Relaxed structures: I4/mmm TiAl3(112) on P6/mmm TaB2(0001)

3 cells of TiAl3(112) on 10 of TaB2(0001), with [1-10] along [1-100]; the film is strained by +1.6% and −1.1% in the plane and +0.0% along its normal. The learned potential PET-MAD placed the film on the substrate, for up to three pairs of terminations. DFT then relaxed up to 6 Å on each side of the interface, with the rest of the substrate held and the rest of the film rigid, and the same atoms of each slab alone.

The interface (54 Al, 80 B, 40 Ta and 18 Ti atoms), relaxed in r2SCAN+rVV10:
192
Lattice="0 5.3381 0 -15.4099 0 0 0 0 38.4" pbc="T T F"
B -13.868 0.887 6.612
B -10.786 0.887 6.612
B -7.704 0.887 6.612
B -4.622 0.887 6.612
B -1.54 0.887 6.612
B -15.408 1.778 6.613
B -12.325 1.778 6.613
B -9.244 1.778 6.613
B -6.162 1.778 6.613
B -3.08 1.778 6.613
B -12.327 3.556 6.612
B -9.245 3.556 6.612
B -6.163 3.556 6.612
B -3.081 3.556 6.612
B 0.001 3.556 6.612
B -13.867 4.447 6.613
B -10.785 4.447 6.613
B -7.703 4.447 6.613
B -4.621 4.447 6.613
B -1.539 4.447 6.613
Ta -13.869 2.667 8.241
Ta -10.787 2.667 8.241
Ta -7.705 2.667 8.241
Ta -4.623 2.667 8.241
Ta -1.541 2.667 8.241
Ta -12.328 5.336 8.241
Ta -9.246 5.336 8.241
Ta -6.164 5.336 8.241
Ta -3.082 5.336 8.241
Ta 0 5.336 8.241
B -13.87 0.89 9.877
B -10.788 0.89 9.877
B -7.706 0.89 9.877
B -4.624 0.89 9.877
B -1.542 0.89 9.877
B -12.328 1.779 9.877
B -9.246 1.779 9.877
B -6.164 1.779 9.877
B -3.082 1.779 9.877
B 0 1.779 9.877
B -12.329 3.559 9.877
B -9.247 3.559 9.877
B -6.165 3.559 9.877
B -3.083 3.559 9.877
B -0.001 3.559 9.877
B -13.869 4.448 9.877
B -10.787 4.448 9.877
B -7.705 4.448 9.877
B -4.623 4.448 9.877
B -1.541 4.448 9.877
Ta -12.328 0 11.519
Ta -9.246 0 11.519
Ta -6.164 0 11.519
Ta -3.082 0 11.519
Ta 0 0 11.519
Ta -13.869 2.669 11.519
Ta -10.787 2.669 11.519
Ta -7.705 2.669 11.519
Ta -4.623 2.669 11.519
Ta -1.541 2.669 11.519
B -13.869 0.89 13.174
B -10.787 0.89 13.174
B -7.705 0.89 13.174
B -4.623 0.89 13.174
B -1.541 0.89 13.174
B -12.328 1.779 13.174
B -9.246 1.779 13.174
B -6.164 1.779 13.174
B -3.082 1.779 13.174
B 0 1.779 13.174
B -12.328 3.559 13.174
B -9.246 3.559 13.174
B -6.164 3.559 13.174
B -3.082 3.559 13.174
B 0 3.559 13.174
B -13.869 4.448 13.174
B -10.787 4.448 13.174
B -7.705 4.448 13.174
B -4.623 4.448 13.174
B -1.541 4.448 13.174
Ta -12.323 0.002 14.802
Ta -3.083 0.004 14.814
Ta 0.001 0.007 14.802
Ta -13.866 2.673 14.809
Ta -10.781 2.667 14.796
Ta -7.704 2.671 14.811
Ta -4.614 2.67 14.824
Ta -1.544 2.67 14.804
Ta -9.246 5.337 14.806
Ta -6.159 5.337 14.814
B -13.853 0.905 16.451
B -10.779 0.887 16.49
B -7.709 0.892 16.465
B -4.618 0.894 16.506
B -1.541 0.899 16.497
B -12.314 1.78 16.483
B -9.253 1.781 16.497
B -6.144 1.79 16.483
B -3.076 1.776 16.498
B -0.009 1.801 16.452
B -9.249 3.546 16.504
B -12.319 3.557 16.476
B -6.145 3.564 16.502
B -3.074 3.559 16.481
B -0.008 3.575 16.468
B -10.779 4.445 16.482
B -7.708 4.446 16.473
B -13.856 4.455 16.462
B -4.621 4.454 16.5
B -1.536 4.457 16.484
Ta -15.349 0.063 18.008
Ta -13.896 2.676 17.995
Ta -7.663 2.657 18.012
Ta -12.317 5.319 18.026
Ta -6.213 0.041 18.056
Ta -10.833 2.676 18.112
Ta -4.559 2.68 18.092
Ta -1.543 2.693 18.081
Ta -9.233 5.325 18.056
Ta -3.082 5.294 18.054
Al -13.184 1.116 20.342
Al -8.189 1.168 20.34
Al -2.863 1.133 20.446
Al -0.255 2.172 20.363
Al -5.838 2.348 20.422
Al -2.876 3.735 20.376
Al -13.067 3.816 20.352
Al -8.145 3.881 20.375
Ti -0.354 4.835 20.521
Ti -5.264 5.022 20.485
Ti -10.614 5.151 20.46
Al -10.638 2.469 20.726
Ti -4.013 2.394 22.631
Al -1.403 1.028 22.706
Al -11.707 1.095 22.746
Al -6.566 1.057 22.698
Ti -14.242 2.421 22.653
Al -1.423 3.697 22.717
Al -6.559 3.756 22.695
Al -14.261 5.083 22.72
Al -9.129 5.102 22.735
Al -3.975 5.066 22.746
Ti -9.088 2.429 22.77
Al -11.696 3.793 22.759
Al -15.359 1.087 24.991
Al -10.222 1.087 24.991
Al -5.086 1.087 24.991
Al -12.796 2.418 24.988
Al -7.66 2.418 24.988
Al -2.523 2.418 24.988
Al -15.359 3.75 24.992
Al -10.223 3.75 24.992
Al -5.086 3.75 24.992
Ti -12.793 5.087 24.99
Ti -7.656 5.087 24.99
Ti -2.519 5.087 24.99
Al -13.896 1.081 27.273
Al -8.759 1.081 27.273
Al -3.623 1.081 27.273
Ti -11.329 2.418 27.271
Ti -6.192 2.418 27.271
Ti -1.056 2.418 27.271
Al -13.895 3.756 27.272
Al -8.759 3.756 27.272
Al -3.622 3.756 27.272
Al -11.333 5.087 27.269
Al -6.196 5.087 27.269
Al -1.059 5.087 27.269
Al -12.43 1.089 29.547
Al -7.294 1.089 29.547
Al -2.157 1.089 29.547
Al -15.028 2.42 29.508
Al -9.892 2.42 29.508
Al -4.755 2.42 29.508
Al -12.431 3.751 29.547
Al -7.295 3.751 29.547
Al -2.158 3.751 29.547
Ti -14.986 5.088 29.588
Ti -9.85 5.088 29.588
Ti -4.713 5.088 29.588
Al -10.932 1.118 31.819
Al -5.796 1.118 31.819
Al -0.659 1.118 31.819
Ti -13.573 2.418 31.75
Ti -8.436 2.418 31.75
Ti -3.3 2.418 31.75
Al -10.933 3.72 31.818
Al -5.796 3.72 31.818
Al -0.66 3.72 31.818
Al -13.355 5.088 31.867
Al -8.219 5.088 31.867
Al -3.082 5.088 31.867

The strained slab of I4/mmm TiAl3(112) alone (54 Al and 18 Ti atoms), relaxed in r2SCAN+rVV10:
72
Lattice="0 5.3381 0 -15.4099 0 0 0 0 25.6" pbc="T T F"
Al -10.688 2.451 7.01
Al -5.552 2.451 7.01
Al -0.415 2.451 7.01
Al -13.099 1.075 7.101
Al -7.963 1.075 7.1
Al -2.826 1.075 7.1
Al -13.1 3.827 7.1
Al -7.963 3.827 7.1
Al -2.826 3.827 7.101
Ti -10.487 5.12 7.188
Ti -5.35 5.12 7.188
Ti -0.214 5.12 7.188
Ti -14.205 2.451 9.319
Ti -9.068 2.451 9.319
Ti -3.932 2.451 9.319
Al -11.622 1.106 9.377
Al -6.486 1.106 9.376
Al -1.349 1.106 9.376
Al -11.622 3.795 9.376
Al -6.485 3.795 9.376
Al -1.349 3.795 9.376
Al -14.17 5.12 9.409
Al -9.034 5.12 9.409
Al -3.897 5.12 9.409
Al -15.296 1.119 11.657
Al -10.159 1.119 11.657
Al -5.023 1.119 11.657
Al -12.733 2.45 11.654
Al -7.597 2.45 11.654
Al -2.46 2.45 11.654
Al -15.296 3.782 11.658
Al -10.16 3.782 11.658
Al -5.023 3.782 11.658
Ti -12.729 5.118 11.656
Ti -7.593 5.118 11.656
Ti -2.456 5.118 11.656
Al -13.833 1.113 13.939
Al -8.696 1.113 13.939
Al -3.559 1.113 13.939
Ti -11.266 2.449 13.937
Ti -6.129 2.449 13.937
Ti -0.993 2.449 13.937
Al -13.832 3.788 13.938
Al -8.696 3.788 13.938
Al -3.559 3.788 13.938
Al -11.27 5.119 13.935
Al -6.133 5.119 13.935
Al -0.996 5.119 13.935
Al -12.367 1.121 16.213
Al -7.231 1.121 16.213
Al -2.094 1.121 16.213
Al -14.965 2.451 16.174
Al -9.829 2.451 16.174
Al -4.692 2.451 16.174
Al -12.368 3.782 16.213
Al -7.231 3.782 16.213
Al -2.095 3.782 16.213
Ti -14.923 5.12 16.254
Ti -9.786 5.12 16.254
Ti -4.65 5.12 16.254
Ti -13.51 2.45 18.416
Ti -8.373 2.45 18.416
Ti -3.237 2.45 18.416
Al -10.869 1.15 18.484
Al -5.733 1.15 18.484
Al -0.596 1.15 18.484
Al -10.87 3.752 18.483
Al -5.733 3.752 18.483
Al -0.597 3.752 18.483
Al -13.292 5.119 18.533
Al -8.155 5.119 18.533
Al -3.019 5.119 18.533

The interface (54 Al, 80 B, 40 Ta and 18 Ti atoms), relaxed in r2SCAN+rVV10:
192
Lattice="0 5.3381 0 -15.4099 0 0 0 0 38.4" pbc="T T F"
Ta -13.871 2.668 6.779
Ta -10.789 2.668 6.779
Ta -7.707 2.668 6.779
Ta -4.625 2.668 6.779
Ta -1.543 2.668 6.779
Ta -12.33 5.338 6.779
Ta -9.248 5.338 6.779
Ta -6.166 5.338 6.779
Ta -3.084 5.338 6.779
Ta -0.002 5.338 6.779
B -13.87 0.89 8.331
B -10.788 0.89 8.331
B -7.706 0.89 8.331
B -4.625 0.89 8.331
B -1.542 0.89 8.331
B -12.33 1.778 8.331
B -9.248 1.778 8.331
B -6.166 1.778 8.331
B -3.084 1.778 8.331
B -0.002 1.778 8.331
B -12.329 3.559 8.331
B -9.247 3.559 8.331
B -6.165 3.559 8.331
B -3.084 3.559 8.331
B -0.002 3.559 8.331
B -13.871 4.447 8.331
B -10.789 4.447 8.331
B -7.707 4.447 8.331
B -4.625 4.447 8.331
B -1.543 4.447 8.331
Ta -13.869 2.668 9.996
Ta -10.787 2.668 9.996
Ta -7.705 2.668 9.996
Ta -4.623 2.668 9.996
Ta -1.541 2.668 9.996
Ta -12.328 5.337 9.996
Ta -9.246 5.337 9.996
Ta -6.164 5.337 9.996
Ta -3.082 5.337 9.996
Ta 0 5.337 9.996
B -13.869 0.89 11.653
B -10.787 0.89 11.653
B -7.705 0.89 11.653
B -4.623 0.89 11.653
B -1.541 0.89 11.653
B -12.328 1.779 11.653
B -9.246 1.779 11.653
B -6.164 1.779 11.653
B -3.082 1.779 11.653
B 0 1.779 11.653
B -12.328 3.559 11.653
B -9.246 3.559 11.653
B -6.164 3.559 11.653
B -3.082 3.559 11.653
B 0 3.559 11.653
B -13.869 4.448 11.653
B -10.787 4.448 11.653
B -7.705 4.448 11.653
B -4.623 4.448 11.653
B -1.541 4.448 11.653
Ta -12.328 0 13.308
Ta -9.246 0 13.308
Ta -6.164 0 13.308
Ta -3.082 0 13.308
Ta 0 0 13.308
Ta -13.869 2.669 13.308
Ta -10.787 2.669 13.308
Ta -7.705 2.669 13.308
Ta -4.623 2.669 13.308
Ta -1.541 2.669 13.308
B -7.704 0.886 14.924
B -9.258 1.78 14.946
B -9.258 3.558 14.946
B -7.704 4.452 14.924
B -13.877 0.884 14.978
B -10.796 0.891 14.951
B -4.616 0.89 14.96
B -1.54 0.888 14.98
B -12.328 1.783 14.962
B -6.151 1.78 14.953
B -3.087 1.783 14.966
B -0.004 1.783 14.974
B -12.328 3.555 14.962
B -6.151 3.558 14.953
B -3.087 3.555 14.966
B -0.004 3.555 14.974
B -10.795 4.447 14.951
B -4.615 4.448 14.96
B -13.877 4.454 14.978
B -1.54 4.45 14.98
Ta -9.245 0 16.53
Ta -7.709 2.669 16.501
Ta -12.301 0 16.574
Ta -6.168 0 16.551
Ta -3.105 0 16.582
Ta -0.013 0 16.609
Ta -13.854 2.669 16.577
Ta -10.786 2.669 16.599
Ta -4.623 2.669 16.607
Ta -1.565 2.669 16.591
B -7.712 0.887 18.13
B -7.712 4.45 18.13
B -13.839 0.901 18.318
B -10.742 0.881 18.276
B -4.679 0.882 18.279
B -15.396 1.788 18.257
B -12.303 1.774 18.285
B -9.187 1.772 18.252
B -6.238 1.774 18.26
B -3.116 1.772 18.305
B -15.395 3.551 18.258
B -12.303 3.564 18.285
B -9.187 3.566 18.252
B -6.238 3.563 18.26
B -3.116 3.565 18.305
B -13.838 4.437 18.317
B -10.742 4.456 18.276
B -4.679 4.455 18.278
B -1.552 0.921 18.398
B -1.554 4.417 18.398
Ti -10.551 2.668 19.898
Ti -4.874 2.668 19.903
Al 0.001 5.335 20.035
Al -7.805 1.335 20.245
Al -7.806 4 20.245
Al -10.492 5.337 20.334
Al -5.16 5.337 20.289
Al -2.524 1.341 20.427
Al -13.017 1.36 20.398
Ti -0.035 2.665 20.39
Al -13.017 3.974 20.398
Al -2.524 3.995 20.427
Ti -8.815 5.336 22.437
Al -6.253 1.329 22.509
Al -8.899 2.667 22.479
Al -6.253 4.005 22.509
Ti -13.979 5.336 22.509
Ti -3.676 5.337 22.492
Al -11.399 1.335 22.554
Al -1.095 1.328 22.594
Al -14.005 2.667 22.614
Al -3.747 2.667 22.554
Al -11.399 3.999 22.554
Al -1.095 4.004 22.593
Al -15.047 1.33 24.801
Al -9.91 1.33 24.801
Al -4.773 1.33 24.801
Ti -12.479 2.667 24.799
Ti -7.343 2.667 24.799
Ti -2.206 2.667 24.799
Al -15.046 4.005 24.8
Al -9.909 4.005 24.8
Al -4.773 4.005 24.8
Al -12.483 5.336 24.797
Al -7.347 5.336 24.797
Al -2.21 5.336 24.797
Al -13.583 1.336 27.082
Al -8.446 1.336 27.082
Al -3.309 1.336 27.082
Al -11.02 2.667 27.078
Al -5.883 2.667 27.078
Al -0.747 2.667 27.078
Al -13.583 3.999 27.082
Al -8.446 3.999 27.082
Al -3.31 3.999 27.082
Ti -11.016 5.335 27.08
Ti -5.879 5.335 27.08
Ti -0.743 5.335 27.08
Al -14.715 5.338 29.317
Al -9.579 5.338 29.317
Al -4.442 5.338 29.317
Al -12.118 1.331 29.356
Al -6.982 1.331 29.356
Al -1.845 1.331 29.356
Ti -14.673 2.668 29.397
Ti -9.537 2.668 29.397
Ti -4.4 2.668 29.397
Al -12.117 4.007 29.357
Al -6.981 4.007 29.357
Al -1.844 4.007 29.357
Al -10.62 1.3 31.627
Al -5.483 1.3 31.627
Al -0.347 1.3 31.627
Al -10.62 4.036 31.628
Al -5.483 4.036 31.628
Al -0.346 4.036 31.628
Ti -13.26 5.336 31.56
Ti -8.123 5.336 31.56
Ti -2.987 5.336 31.56
Al -13.042 2.667 31.677
Al -7.906 2.667 31.677
Al -2.769 2.667 31.677
